Relaxed structures: Pnnm NiSb2(110) on Fm-3m Ba2MgWO6(110)

3 cells of NiSb2(110) on 2 of Ba2MgWO6(110), with [1-10] along [001]; the film is strained by −0.9% and −1.1% in the plane and +0.8% along its normal. The learned potential PET-MAD placed the film on the substrate, for up to three pairs of terminations. DFT then relaxed up to 6 Å on each side of the interface, with the rest of the substrate held and the rest of the film rigid, and the same atoms of each slab alone.

The interface (28 Ba, 14 Mg, 18 Ni, 84 O, 36 Sb and 14 W atoms), relaxed in r2SCAN+rVV10:
194
Lattice="0 8.0757 0 -11.4208 0 0 0 0 46.08" pbc="T T F"
O -10.012 4.038 7.136
O -7.122 4.038 7.136
O -4.301 4.038 7.136
O -1.412 4.038 7.136
W -5.711 4.04 8.239
W -0.001 4.04 8.239
O -5.714 2.029 8.385
O -0.003 2.029 8.385
Ba -8.566 2.199 8.421
Ba -2.855 2.199 8.421
Ba -8.565 5.879 8.423
Ba -2.855 5.879 8.423
O -5.712 6.047 8.383
O -0.002 6.047 8.383
Mg -5.712 0.002 8.712
Mg -0.001 0.002 8.712
O -10.054 4.038 9.793
O -7.079 4.039 9.791
O -4.343 4.038 9.793
O -1.368 4.039 9.791
O -9.88 8.074 9.861
O -7.253 8.073 9.861
O -4.169 8.074 9.861
O -1.543 8.073 9.861
Ba -5.709 2.101 11.233
Ba 0.001 2.101 11.233
Mg -8.566 4.038 11.249
Mg -2.856 4.038 11.249
Ba -5.71 5.977 11.234
Ba 0.001 5.977 11.234
W -8.565 0.001 11.292
W -2.855 0.001 11.292
O -8.566 1.92 11.273
O -2.856 1.92 11.273
O -8.568 6.156 11.276
O -2.857 6.156 11.276
O -9.93 0 12.63
O -7.201 0 12.63
O -4.22 0 12.63
O -1.49 0 12.63
O -10.056 4.038 12.756
O -7.075 4.038 12.756
O -4.346 4.038 12.756
O -1.365 4.038 12.756
Mg -5.71 0 14.12
Mg 0 0 14.12
Ba -8.566 2.019 14.12
Ba -2.855 2.019 14.12
O -5.71 2.108 14.12
O 0 2.108 14.12
W -5.71 4.038 14.12
W 0 4.038 14.12
O -5.71 5.968 14.12
O 0 5.968 14.12
Ba -8.566 6.057 14.12
Ba -2.855 6.057 14.12
O -10.056 4.038 15.485
O -7.075 4.038 15.485
O -4.346 4.038 15.485
O -1.365 4.038 15.485
O -9.93 0 15.611
O -7.201 0 15.611
O -4.22 0 15.611
O -1.49 0 15.611
W -8.566 0 16.976
W -2.855 0 16.976
O -8.566 1.93 16.976
O -2.855 1.93 16.976
Ba -5.71 2.019 16.976
Ba 0 2.019 16.976
Mg -8.566 4.038 16.976
Mg -2.855 4.038 16.976
O -8.566 6.146 16.976
Ba -5.71 6.057 16.976
O -2.855 6.146 16.976
Ba 0 6.057 16.976
O -9.93 0 18.34
O -7.201 0 18.34
O -4.22 0 18.34
O -1.49 0 18.34
O -10.056 4.038 18.466
O -7.075 4.038 18.466
O -4.346 4.038 18.466
O -1.365 4.038 18.466
Mg -5.71 0 19.831
Mg 0 0 19.831
Ba -8.566 2.019 19.831
Ba -2.855 2.019 19.831
O -5.71 2.108 19.831
O 0 2.108 19.831
W -5.71 4.038 19.831
W 0 4.038 19.831
O -5.71 5.968 19.831
O 0 5.968 19.831
Ba -8.566 6.057 19.831
Ba -2.855 6.057 19.831
O -10.056 4.038 21.196
O -7.075 4.038 21.196
O -4.346 4.038 21.196
O -1.365 4.038 21.196
O -9.931 0.005 21.354
O -7.189 0.001 21.352
O -4.23 0.001 21.353
O -1.488 0.005 21.353
W -8.553 0.024 22.692
W -2.866 0.024 22.691
O -8.554 1.932 22.67
O -2.864 1.932 22.669
Ba -11.419 2.061 22.7
Ba -5.709 2.072 22.736
Mg -8.556 4.024 22.697
Mg -2.863 4.024 22.696
Ba -11.419 6.025 22.665
Ba -5.71 6.022 22.706
O -8.564 6.163 22.694
O -2.854 6.163 22.693
O -9.888 0.038 24.1
O -7.229 0.03 24.11
O -4.189 0.03 24.11
O -1.53 0.038 24.1
O -10.02 3.985 24.175
O -7.089 4.023 24.184
O -4.327 4.022 24.183
O -1.398 3.985 24.175
Mg -11.419 0.019 25.331
O -11.419 5.979 25.33
Ba -8.609 5.939 25.436
Ba -2.808 5.938 25.433
O -5.707 6.011 25.436
Mg -5.709 8.071 25.418
O -11.419 2.094 25.53
O -5.708 2.106 25.561
W -11.419 4.035 25.579
W -5.707 4.068 25.617
Ba -8.561 2.118 25.652
Ba -2.856 2.117 25.652
O -10.096 4.158 26.892
O -7.08 4.156 26.873
O -4.334 4.156 26.872
O -1.318 4.158 26.894
Sb -11.407 7.217 28.152
Sb -7.53 7.236 28.309
Sb -3.862 7.235 28.313
Ni -11.409 4.599 28.485
Ni -7.561 4.662 28.665
Ni -3.835 4.66 28.662
Ni -9.49 0.605 28.852
Ni -1.902 0.604 28.852
Ni -5.696 0.691 28.907
Sb -11.407 2.159 29.149
Sb -7.627 2.234 29.266
Sb -3.765 2.234 29.266
Sb -9.512 4.793 30.233
Sb -1.883 4.793 30.233
Sb -5.697 4.799 30.328
Sb -9.508 7.547 31.034
Sb -1.885 7.547 31.034
Sb -5.696 7.559 31.061
Sb -11.406 2.171 32.041
Sb -7.608 2.181 32.115
Sb -3.784 2.181 32.116
Ni -9.518 3.772 32.639
Ni -1.874 3.772 32.639
Ni -5.696 3.768 32.677
Ni -11.406 7.796 32.707
Ni -7.607 7.799 32.713
Ni -3.785 7.799 32.713
Sb -11.407 5.348 33.258
Sb -7.6 5.348 33.258
Sb -3.793 5.348 33.258
Sb -9.503 8.026 34.38
Sb -5.696 8.026 34.38
Sb -1.889 8.026 34.38
Sb -9.501 2.709 35.024
Sb -5.694 2.709 35.024
Sb -1.888 2.709 35.024
Sb -11.408 5.45 36.193
Sb -7.602 5.45 36.193
Sb -3.795 5.45 36.193
Ni -11.405 2.985 36.639
Ni -7.599 2.985 36.639
Ni -3.792 2.985 36.639
Ni -9.506 7.038 36.644
Ni -5.699 7.038 36.644
Ni -1.892 7.038 36.644
Sb -11.41 0.505 37.48
Sb -7.603 0.505 37.48
Sb -3.796 0.505 37.48
Sb -9.502 3.233 38.355
Sb -5.695 3.233 38.355
Sb -1.888 3.233 38.355
Sb -9.507 6.152 38.984
Sb -5.7 6.152 38.984
Sb -1.893 6.152 38.984

The strained slab of Pnnm NiSb2(110) alone (18 Ni and 36 Sb atoms), relaxed in r2SCAN+rVV10:
54
Lattice="0 8.0757 0 -11.4208 0 0 0 0 24" pbc="T T F"
Sb -11.399 7.263 6.596
Sb -7.592 7.263 6.596
Sb -3.785 7.263 6.596
Ni -9.495 0.719 7.243
Ni -5.688 0.719 7.243
Ni -1.881 0.719 7.243
Ni -11.399 4.872 7.288
Ni -7.592 4.872 7.288
Ni -3.785 4.872 7.288
Sb -11.399 2.379 7.488
Sb -7.592 2.379 7.488
Sb -3.785 2.379 7.488
Sb -9.495 4.953 8.807
Sb -5.688 4.953 8.807
Sb -1.881 4.953 8.807
Sb -9.495 7.734 9.453
Sb -5.688 7.734 9.453
Sb -1.881 7.734 9.453
Sb -11.398 2.315 10.421
Sb -7.591 2.315 10.421
Sb -3.784 2.315 10.421
Ni -9.495 3.888 11.115
Ni -5.688 3.888 11.115
Ni -1.881 3.888 11.115
Ni -11.398 7.94 11.125
Ni -7.591 7.94 11.125
Ni -3.784 7.94 11.125
Sb -11.398 5.48 11.685
Sb -7.591 5.48 11.685
Sb -3.785 5.48 11.685
Sb -9.495 0.083 12.807
Sb -5.688 0.083 12.807
Sb -1.881 0.083 12.807
Sb -9.493 2.841 13.452
Sb -5.686 2.841 13.452
Sb -1.879 2.841 13.452
Sb -11.4 5.583 14.621
Sb -7.593 5.583 14.621
Sb -3.786 5.583 14.621
Ni -11.397 3.117 15.067
Ni -7.59 3.117 15.067
Ni -3.783 3.117 15.067
Ni -9.498 7.17 15.071
Ni -5.691 7.17 15.071
Ni -1.884 7.17 15.071
Sb -11.402 0.637 15.908
Sb -7.595 0.637 15.908
Sb -3.788 0.637 15.908
Sb -9.493 3.365 16.782
Sb -5.686 3.365 16.782
Sb -1.879 3.365 16.782
Sb -9.498 6.285 17.412
Sb -5.691 6.285 17.412
Sb -1.884 6.285 17.412

The interface (28 Ba, 14 Mg, 18 Ni, 84 O, 36 Sb and 14 W atoms), relaxed in r2SCAN+rVV10:
194
Lattice="0 8.0757 0 -11.4208 0 0 0 0 46.08" pbc="T T F"
O -10.012 4.038 6.985
O -7.122 4.038 6.985
O -4.301 4.038 6.985
O -1.412 4.038 6.985
W -5.711 4.04 8.088
W -0.001 4.04 8.088
O -5.714 2.029 8.234
O -0.003 2.029 8.234
O -5.712 6.047 8.232
O -0.002 6.047 8.232
Ba -8.566 2.199 8.27
Ba -2.855 2.199 8.27
Ba -8.565 5.879 8.272
Ba -2.855 5.879 8.272
Mg -5.712 0.002 8.561
Mg -0.001 0.002 8.561
O -10.054 4.038 9.642
O -7.079 4.039 9.64
O -4.343 4.038 9.642
O -1.368 4.039 9.64
O -9.88 8.074 9.71
O -7.253 8.073 9.71
O -4.169 8.074 9.71
O -1.543 8.073 9.71
W -8.565 0.001 11.141
W -2.855 0.001 11.141
O -8.566 1.92 11.122
O -2.856 1.92 11.122
Ba -5.709 2.101 11.082
Ba 0.001 2.101 11.082
Mg -8.566 4.038 11.098
Mg -2.856 4.038 11.098
Ba -5.71 5.977 11.083
Ba 0.001 5.977 11.083
O -8.568 6.156 11.125
O -2.857 6.156 11.125
O -9.93 0 12.479
O -7.201 0 12.479
O -4.22 0 12.479
O -1.49 0 12.479
O -10.056 4.038 12.604
O -7.075 4.038 12.604
O -4.346 4.038 12.604
O -1.365 4.038 12.604
Mg -5.71 0 13.969
Mg 0 0 13.969
Ba -8.566 2.019 13.969
Ba -2.855 2.019 13.969
O -5.71 2.108 13.969
O 0 2.108 13.969
W -5.71 4.038 13.969
W 0 4.038 13.969
O -5.71 5.968 13.969
O 0 5.968 13.969
Ba -8.566 6.057 13.969
Ba -2.855 6.057 13.969
O -10.056 4.038 15.334
O -7.075 4.038 15.334
O -4.346 4.038 15.334
O -1.365 4.038 15.334
O -9.93 0 15.46
O -7.201 0 15.46
O -4.22 0 15.46
O -1.49 0 15.46
W -8.566 0 16.825
W -2.855 0 16.825
O -8.566 1.93 16.825
O -2.855 1.93 16.825
Ba -5.71 2.019 16.825
Ba 0 2.019 16.825
Mg -8.566 4.038 16.825
Mg -2.855 4.038 16.825
O -8.566 6.146 16.825
Ba -5.71 6.057 16.825
O -2.855 6.146 16.825
Ba 0 6.057 16.825
O -9.93 0 18.189
O -7.201 0 18.189
O -4.22 0 18.189
O -1.49 0 18.189
O -10.056 4.038 18.315
O -7.075 4.038 18.315
O -4.346 4.038 18.315
O -1.365 4.038 18.315
Mg -5.71 0 19.68
Mg 0 0 19.68
Ba -8.566 2.019 19.68
Ba -2.855 2.019 19.68
O -5.71 2.108 19.68
O 0 2.108 19.68
W -5.71 4.038 19.68
W 0 4.038 19.68
O -5.71 5.968 19.68
O 0 5.968 19.68
Ba -8.566 6.057 19.68
Ba -2.855 6.057 19.68
O -10.056 4.038 21.045
O -7.075 4.038 21.045
O -4.346 4.038 21.045
O -1.365 4.038 21.045
O -9.936 0 21.194
O -7.198 0 21.195
O -4.217 0.002 21.203
O -1.479 0.003 21.215
O -8.575 1.919 22.544
Ba -5.706 2.046 22.533
Ba 0 2.046 22.536
Mg -8.562 4.044 22.534
Ba -5.705 6.026 22.546
Ba 0 6.034 22.541
O -8.574 6.155 22.538
O -2.843 6.154 22.543
W -8.564 8.07 22.543
O -2.846 1.922 22.555
Mg -2.855 4.045 22.558
W -2.858 8.071 22.561
O -7.06 4.043 23.911
O -9.907 8.073 23.947
O -7.235 8.069 23.944
O -4.286 4.049 24.045
O -10.019 4.052 24.021
O -1.353 4.053 24.034
O -4.196 8.064 23.952
O -1.534 8.075 23.979
Mg -5.721 0.003 25.237
Mg 0 8.072 25.21
O -11.417 2.118 25.312
O -5.7 2.084 25.264
O -11.405 5.981 25.324
O -5.728 5.979 25.314
Ba -8.584 2.068 25.422
Ba -2.868 2.156 25.4
W -5.795 4.025 25.375
W -11.375 4.053 25.398
Ba -2.894 5.941 25.482
Ba -8.552 6.025 25.519
O -7.175 3.978 26.541
O -10.002 4.032 26.703
O -1.363 4.057 26.717
O -4.467 4.014 26.775
Sb -7.064 0.248 28.101
Sb -10.969 0.301 28.111
Sb -3.383 0.176 28.183
Sb -5.106 4.043 28.776
Sb -9.188 4.055 28.759
Sb -1.432 4.051 28.804
Ni -7.156 5.7 29.396
Ni -9.06 1.533 29.463
Ni -5.217 1.502 29.536
Ni -1.444 1.534 29.506
Ni -10.986 5.692 29.523
Ni -3.297 5.715 29.506
Sb -5.259 7.135 30.225
Sb -9.056 7.177 30.161
Sb -1.411 7.208 30.248
Sb -10.944 1.908 31.194
Sb -7.152 1.904 31.177
Sb -3.335 1.916 31.207
Sb -10.947 4.684 31.846
Sb -7.157 4.687 31.788
Sb -3.334 4.697 31.844
Sb -9.046 7.409 33.068
Sb -5.244 7.406 33.111
Sb -1.433 7.406 33.114
Ni -10.952 0.915 33.543
Ni -7.145 0.915 33.543
Ni -3.338 0.915 33.543
Ni -9.048 4.953 33.543
Ni -5.241 4.953 33.543
Ni -1.434 4.953 33.543
Sb -9.048 2.5 34.212
Sb -5.241 2.5 34.212
Sb -1.434 2.5 34.212
Sb -10.952 5.178 35.225
Sb -7.145 5.178 35.225
Sb -3.338 5.178 35.225
Sb -10.949 7.937 35.843
Sb -7.142 7.937 35.843
Sb -3.335 7.937 35.843
Sb -9.048 2.522 37.133
Sb -5.241 2.522 37.133
Sb -1.434 2.522 37.133
Ni -10.952 4.137 37.439
Ni -7.145 4.137 37.439
Ni -3.338 4.137 37.439
Ni -9.046 0.039 37.461
Ni -5.239 0.039 37.461
Ni -1.433 0.039 37.461
Sb -9.048 5.68 38.345
Sb -5.241 5.68 38.345
Sb -1.434 5.68 38.345
Sb -10.952 7.957 39.155
Sb -7.145 7.957 39.155
Sb -3.338 7.957 39.155

The strained slab of Pnnm NiSb2(110) alone (18 Ni and 36 Sb atoms), relaxed in r2SCAN+rVV10:
54
Lattice="0 8.0757 0 -11.4208 0 0 0 0 25.6" pbc="T T F"
Sb -10.942 1.976 7.223
Sb -3.342 1.976 7.223
Sb -7.142 0.609 7.493
Sb -1.431 4.26 7.924
Sb -9.058 4.315 8.16
Sb -5.227 4.315 8.16
Ni -7.142 6.032 8.81
Ni -9.033 1.847 8.909
Ni -5.251 1.847 8.909
Ni -1.432 1.851 8.911
Ni -10.989 5.802 8.896
Ni -3.295 5.801 8.896
Sb -1.432 7.466 9.217
Sb -9.206 7.471 9.309
Sb -5.078 7.471 9.309
Sb -10.943 1.999 10.54
Sb -3.341 1.998 10.54
Sb -7.142 2.101 10.537
Sb -10.948 4.775 11.119
Sb -3.335 4.775 11.119
Sb -7.142 4.888 11.081
Sb -9.046 7.45 12.226
Sb -5.238 7.45 12.226
Sb -1.431 7.454 12.174
Ni -10.949 0.952 12.814
Ni -7.142 0.952 12.814
Ni -3.335 0.952 12.814
Ni -9.045 4.99 12.814
Ni -5.238 4.99 12.814
Ni -1.431 4.99 12.814
Sb -9.045 2.537 13.483
Sb -5.238 2.537 13.483
Sb -1.431 2.537 13.483
Sb -10.949 5.215 14.496
Sb -7.142 5.215 14.496
Sb -3.335 5.215 14.496
Sb -10.946 7.974 15.114
Sb -7.139 7.974 15.114
Sb -3.332 7.974 15.114
Sb -9.045 2.558 16.404
Sb -5.238 2.558 16.404
Sb -1.431 2.558 16.404
Ni -9.043 0.075 16.732
Ni -5.237 0.075 16.732
Ni -1.43 0.075 16.732
Ni -10.949 4.173 16.71
Ni -7.142 4.173 16.71
Ni -3.335 4.173 16.71
Sb -9.045 5.716 17.616
Sb -5.238 5.716 17.616
Sb -1.431 5.716 17.616
Sb -10.949 7.994 18.426
Sb -7.142 7.994 18.426
Sb -3.335 7.994 18.426

The interface (28 Ba, 14 Mg, 18 Ni, 84 O, 36 Sb and 14 W atoms), relaxed in r2SCAN+rVV10:
194
Lattice="0 8.0757 0 -11.4208 0 0 0 0 46.08" pbc="T T F"
O -10.012 4.038 7.13
O -7.122 4.038 7.13
O -4.301 4.038 7.13
O -1.412 4.038 7.13
W -5.711 4.04 8.233
W -0.001 4.04 8.233
O -5.714 2.029 8.379
O -0.003 2.029 8.379
Ba -8.566 2.199 8.415
Ba -2.855 2.199 8.415
Ba -8.565 5.879 8.417
Ba -2.855 5.879 8.417
O -5.712 6.047 8.377
O -0.002 6.047 8.377
Mg -5.712 0.002 8.706
Mg -0.001 0.002 8.706
O -10.054 4.038 9.787
O -7.079 4.039 9.785
O -4.343 4.038 9.787
O -1.368 4.039 9.785
O -9.88 8.074 9.856
O -7.253 8.073 9.855
O -4.169 8.074 9.856
O -1.543 8.073 9.855
Ba -5.709 2.101 11.227
Ba 0.001 2.101 11.227
Mg -8.566 4.038 11.243
Mg -2.856 4.038 11.243
Ba -5.71 5.977 11.228
Ba 0.001 5.977 11.228
W -8.565 0.001 11.286
W -2.855 0.001 11.286
O -8.566 1.92 11.267
O -2.856 1.92 11.267
O -8.568 6.156 11.27
O -2.857 6.156 11.27
O -9.93 0 12.624
O -7.201 0 12.624
O -4.22 0 12.624
O -1.49 0 12.624
O -10.056 4.038 12.75
O -7.075 4.038 12.75
O -4.346 4.038 12.75
O -1.365 4.038 12.75
Mg -5.71 0 14.115
Mg 0 0 14.115
Ba -8.566 2.019 14.115
Ba -2.855 2.019 14.115
O -5.71 2.108 14.115
O 0 2.108 14.115
W -5.71 4.038 14.115
W 0 4.038 14.115
O -5.71 5.968 14.115
O 0 5.968 14.115
Ba -8.566 6.057 14.115
Ba -2.855 6.057 14.115
O -10.056 4.038 15.479
O -7.075 4.038 15.479
O -4.346 4.038 15.479
O -1.365 4.038 15.479
O -9.93 0 15.605
O -7.201 0 15.605
O -4.22 0 15.605
O -1.49 0 15.605
W -8.566 0 16.97
W -2.855 0 16.97
O -8.566 1.93 16.97
O -2.855 1.93 16.97
Ba -5.71 2.019 16.97
Ba 0 2.019 16.97
Mg -8.566 4.038 16.97
Mg -2.855 4.038 16.97
O -8.566 6.146 16.97
Ba -5.71 6.057 16.97
O -2.855 6.146 16.97
Ba 0 6.057 16.97
O -9.93 0 18.335
O -7.201 0 18.335
O -4.22 0 18.335
O -1.49 0 18.335
O -10.056 4.038 18.46
O -7.075 4.038 18.46
O -4.346 4.038 18.46
O -1.365 4.038 18.46
Mg -5.71 0 19.825
Mg 0 0 19.825
Ba -8.566 2.019 19.825
Ba -2.855 2.019 19.825
O -5.71 2.108 19.825
O 0 2.108 19.825
W -5.71 4.038 19.825
W 0 4.038 19.825
O -5.71 5.968 19.825
O 0 5.968 19.825
Ba -8.566 6.057 19.825
Ba -2.855 6.057 19.825
O -10.056 4.038 21.19
O -7.075 4.038 21.19
O -4.346 4.038 21.19
O -1.365 4.038 21.19
O -7.191 0 21.336
O -1.5 0.003 21.345
O -9.931 8.073 21.346
O -4.239 0.007 21.35
O -8.552 1.918 22.685
O -2.87 1.923 22.704
Ba -5.703 2.046 22.695
Ba -0.013 2.05 22.654
Mg -8.565 4.052 22.67
Mg -2.863 4.053 22.721
Ba -5.703 6.025 22.714
Ba -0.016 6.027 22.678
O -8.545 6.149 22.674
O -2.88 6.152 22.673
W -8.552 8.058 22.682
W -2.87 8.062 22.699
O -10.064 4.067 24.056
O -9.881 8.055 24.093
O -7.21 8.067 24.084
O -4.2 8.066 24.105
O -1.53 8.057 24.088
O -7.097 4.057 24.2
O -4.342 4.054 24.235
O -1.442 4.081 24.198
Mg -11.419 0 25.323
O -11.412 2.108 25.338
Mg -5.712 -0.001 25.397
O -11.418 5.982 25.442
Ba -8.618 2.103 25.45
O -5.723 2.111 25.494
Ba -2.797 2.11 25.526
W -11.358 4.053 25.506
O -5.72 5.969 25.537
W -5.746 4.039 25.589
Ba -8.589 5.996 25.683
Ba -2.813 5.978 25.76
O -10 4.002 26.715
O -7.102 4.013 26.902
O -4.33 4.013 26.947
O -1.245 3.953 26.935
Sb -0.468 0.365 28.093
Sb -7.486 0.312 28.155
Sb -4.476 0.332 28.15
Sb -7.899 3.22 28.837
Sb -0.475 3.205 28.783
Sb -4.225 3.162 28.857
Sb -9.902 6.135 29.688
Sb -2.249 6.113 29.693
Sb -6.097 6.069 29.882
Ni -9.907 3.649 30.402
Ni -2.303 3.603 30.415
Ni -6.08 3.589 30.465
Ni -4.178 7.645 30.506
Ni -7.981 7.669 30.506
Ni -0.373 7.663 30.493
Sb -2.282 1.144 31.032
Sb -9.884 1.18 30.987
Sb -6.074 1.149 31.088
Sb -8.02 3.866 32.131
Sb -0.393 3.86 32.123
Sb -4.163 3.88 32.16
Sb -0.376 6.627 32.743
Sb -7.997 6.629 32.754
Sb -4.176 6.631 32.771
Sb -9.895 1.272 33.89
Sb -6.088 1.272 33.89
Sb -2.281 1.272 33.89
Ni -9.895 6.889 34.446
Ni -6.088 6.889 34.446
Ni -2.281 6.889 34.446
Ni -7.992 2.87 34.477
Ni -4.185 2.87 34.477
Ni -0.378 2.87 34.477
Sb -9.895 4.452 35.18
Sb -6.088 4.452 35.18
Sb -2.281 4.452 35.18
Sb -7.991 7.144 36.128
Sb -4.184 7.144 36.128
Sb -0.377 7.144 36.128
Sb -7.99 1.831 36.786
Sb -4.183 1.831 36.786
Sb -0.376 1.831 36.786
Sb -9.897 4.484 38.088
Sb -6.09 4.484 38.088
Sb -2.283 4.484 38.088
Ni -9.895 1.979 38.287
Ni -6.088 1.979 38.287
Ni -2.281 1.979 38.287
Ni -7.994 6.139 38.367
Ni -4.187 6.139 38.367
Ni -0.38 6.139 38.367
Sb -9.897 7.676 38.99
Sb -6.09 7.676 38.99
Sb -2.283 7.676 38.99

The strained slab of Pnnm NiSb2(110) alone (18 Ni and 36 Sb atoms), relaxed in r2SCAN+rVV10:
54
Lattice="0 8.0757 0 -11.4208 0 0 0 0 25.6" pbc="T T F"
Sb -0.404 7.171 7.271
Sb -7.596 0.602 7.436
Sb -4.631 0.602 7.437
Sb -7.966 3.489 8.069
Sb -4.261 3.489 8.069
Sb -0.403 2.33 8.43
Sb -6.114 6.055 9.022
Sb -9.957 6.072 9.094
Sb -2.27 6.072 9.096
Ni -8.018 7.647 9.744
Ni -4.21 7.647 9.745
Ni -9.92 3.615 9.798
Ni -2.307 3.616 9.798
Ni -0.403 7.853 9.806
Ni -6.114 3.642 9.864
Sb -6.114 1.163 10.246
Sb -9.794 1.201 10.365
Sb -2.433 1.201 10.365
Sb -8.019 3.903 11.487
Sb -4.208 3.903 11.487
Sb -0.403 3.934 11.47
Sb -0.403 6.713 12.039
Sb -8.007 6.672 12.066
Sb -4.22 6.672 12.067
Sb -9.92 1.305 13.216
Sb -6.113 1.305 13.216
Sb -2.306 1.305 13.216
Ni -8.017 2.904 13.802
Ni -4.21 2.904 13.802
Ni -0.403 2.904 13.802
Ni -9.92 6.922 13.771
Ni -6.113 6.922 13.771
Ni -2.306 6.922 13.771
Sb -9.92 4.485 14.505
Sb -6.113 4.485 14.505
Sb -2.306 4.485 14.505
Sb -8.016 7.177 15.453
Sb -4.209 7.177 15.453
Sb -0.402 7.177 15.453
Sb -8.015 1.865 16.111
Sb -4.208 1.865 16.111
Sb -0.401 1.865 16.111
Sb -9.922 4.517 17.413
Sb -6.115 4.517 17.413
Sb -2.308 4.517 17.413
Ni -9.92 2.012 17.612
Ni -6.113 2.012 17.612
Ni -2.306 2.012 17.612
Ni -8.019 6.172 17.692
Ni -4.212 6.172 17.692
Ni -0.405 6.172 17.692
Sb -9.921 7.71 18.316
Sb -6.115 7.71 18.316
Sb -2.308 7.71 18.316
